Relaxed structures from a DFT study of gaseous ScOBr; name: bromooxoscandium

They can include metastable forms and fragments. An ion may have rearranged or come apart. Learned potentials proposed many of the starting structures.

The neutral form of ScOBr (1 Br, 1 O and 1 Sc atoms, singlet), relaxed in ωB97X-D3(BJ):
3
pbc="F F F"
Sc 0.027 0.539 0.327
O -1.524 0.299 0.853
Br 1.497 -0.838 -1.18

The cation of ScOBr (1 Br, 1 O and 1 Sc atoms, charge +1, doublet), relaxed in ωB97X-D3(BJ):
3
pbc="F F F"
Sc 0.329 0.955 0.488
O -1.081 0.049 0.479
Br 0.751 -1.004 -0.966

The anion of ScOBr (1 Br, 1 O and 1 Sc atoms, charge -1, doublet), relaxed in ωB97X-D3(BJ):
3
pbc="F F F"
Sc 0.028 0.658 0.369
O -1.524 0.162 0.822
Br 1.495 -0.82 -1.191
